Relaxed structures from a DFT study of the Σ11 (332)[1-10] symmetric tilt grain boundary in CsCl-type NiAl

They can include metastable forms and reference structures, such as a clean host or a free molecule. Learned potentials proposed many of the starting structures, and made any amorphous part.

One form of the boundary (40 Al and 40 Ni atoms), relaxed in r2SCAN:
80
Lattice="4.05 0 0 0 9.498 0 0 0 25.0729" pbc="T T T"
Ni 3.037 0.632 0.219
Al 3.037 5.398 0.193
Ni 1.012 4.117 0.791
Al 1.012 8.849 0.817
Al 3.037 2.806 1.407
Ni 3.037 7.571 1.429
Ni 1.012 1.499 2.048
Al 1.012 6.27 1.998
Al 3.037 0.219 2.688
Ni 3.037 4.978 2.666
Al 1.012 3.663 3.178
Ni 1.012 8.396 3.281
Ni 3.037 2.443 3.872
Al 3.037 7.111 3.909
Ni 1.012 5.76 4.327
Al 1.012 1.069 4.441
Ni 3.037 9.272 5.19
Al 3.037 4.658 5.349
Ni 1.012 3.232 5.525
Al 1.012 7.901 5.668
Al 3.037 2.02 6.308
Ni 1.012 0.738 6.781
Ni 1.012 5.487 6.766
Al 3.037 6.769 7.239
Al 1.012 3.152 7.878
Ni 1.012 7.981 8.022
Al 3.037 9.407 8.198
Ni 3.037 4.523 8.356
Al 1.012 5.818 9.105
Ni 1.012 1.011 9.22
Al 3.037 2.362 9.638
Ni 3.037 7.192 9.674
Ni 1.012 3.647 10.265
Al 1.012 8.412 10.368
Ni 3.037 0.229 10.88
Al 3.037 4.968 10.858
Al 1.012 1.521 11.549
Ni 1.012 6.248 11.498
Ni 3.037 2.822 12.117
Al 3.037 7.555 12.139
Al 1.012 4.1 12.729
Ni 1.012 8.866 12.755
Ni 3.037 5.381 13.328
Al 3.037 0.649 13.354
Al 1.012 6.692 13.943
Ni 1.012 1.927 13.966
Al 3.037 3.228 14.534
Ni 3.037 7.999 14.585
Ni 1.012 4.52 15.203
Al 1.012 9.279 15.225
Al 3.037 5.835 15.715
Ni 3.037 1.102 15.818
Al 1.012 2.387 16.445
Ni 1.012 7.055 16.408
Ni 3.037 3.738 16.863
Al 3.037 8.429 16.978
Ni 1.012 0.226 17.727
Al 1.012 4.84 17.885
Ni 3.037 6.266 18.061
Al 3.037 1.597 18.205
Al 1.012 7.478 18.844
Ni 3.037 4.011 19.302
Ni 3.037 8.76 19.317
Al 1.012 2.729 19.775
Al 3.037 6.346 20.414
Ni 3.037 1.517 20.558
Al 1.012 0.091 20.734
Ni 1.012 4.975 20.892
Al 3.037 3.68 21.641
Ni 3.037 8.487 21.756
Ni 1.012 2.306 22.211
Al 1.012 7.136 22.174
Ni 3.037 5.851 22.801
Al 3.037 1.086 22.904
Al 1.012 4.53 23.395
Ni 1.012 9.269 23.416
Ni 3.037 3.25 24.034
Al 3.037 7.977 24.085
Al 1.012 1.943 24.676
Ni 1.012 6.676 24.653

The cleaved cell (40 Al and 40 Ni atoms), relaxed in r2SCAN:
80
Lattice="4.05 0 0 0 9.498 0 0 0 38.0729" pbc="T T F"
Ni 1.015 5.454 6.69
Al 3.04 6.731 6.959
Al 1.015 3.229 7.571
Ni 1.015 7.964 7.704
Al 3.04 9.315 8.072
Ni 3.04 4.544 8.199
Ni 1.015 1.033 8.793
Al 1.015 5.856 8.899
Al 3.04 2.346 9.292
Ni 3.04 7.162 9.466
Ni 1.015 3.63 9.989
Al 1.015 8.433 10.045
Ni 3.04 0.231 10.589
Al 3.04 4.962 10.619
Al 1.015 1.507 11.218
Ni 1.015 6.292 11.278
Ni 3.04 2.802 11.799
Al 3.04 7.575 11.88
Al 1.015 4.091 12.448
Ni 1.015 8.877 12.483
Al 3.04 0.655 13.069
Ni 3.04 5.39 13.058
Ni 1.015 1.91 13.677
Al 1.015 6.698 13.69
Al 3.04 3.224 14.239
Ni 3.04 8.007 14.324
Ni 1.015 4.516 14.914
Al 1.015 9.286 14.955
Al 3.04 5.834 15.449
Ni 3.04 1.102 15.542
Ni 1.015 7.067 16.136
Al 1.015 2.391 16.16
Ni 3.04 3.735 16.575
Al 3.04 8.438 16.718
Ni 1.015 0.239 17.454
Al 1.015 4.845 17.596
Ni 3.04 6.276 17.794
Al 3.04 1.61 17.928
Al 1.015 7.485 18.576
Ni 3.04 4.021 19.018
Ni 3.04 8.77 19.055
Al 1.015 2.736 19.497
Al 3.04 6.359 20.145
Ni 3.04 1.527 20.279
Al 1.015 0.096 20.477
Ni 1.015 4.988 20.619
Al 3.04 3.688 21.355
Ni 3.04 8.484 21.498
Ni 1.015 2.318 21.937
Al 1.015 7.14 21.912
Ni 3.04 5.851 22.531
Al 3.04 1.085 22.624
Al 1.015 4.537 23.118
Ni 1.015 9.265 23.159
Ni 3.04 3.258 23.749
Al 3.04 7.973 23.834
Al 1.015 1.949 24.383
Ni 1.015 6.659 24.396
Ni 3.04 0.641 25.015
Al 3.04 5.404 25.004
Ni 1.015 4.128 25.59
Al 1.015 8.84 25.625
Al 3.04 2.826 26.193
Ni 3.04 7.551 26.274
Ni 1.015 1.543 26.795
Al 1.015 6.256 26.855
Al 3.04 0.213 27.454
Ni 3.04 4.98 27.484
Al 1.015 3.684 28.028
Ni 1.015 8.379 28.084
Ni 3.04 2.413 28.607
Al 3.04 7.095 28.781
Al 1.015 1.107 29.174
Ni 1.015 5.782 29.28
Ni 3.04 9.293 29.874
Al 3.04 4.566 30.001
Ni 1.015 3.215 30.369
Al 1.015 7.978 30.502
Al 3.04 1.982 31.114
Ni 1.015 0.705 31.383
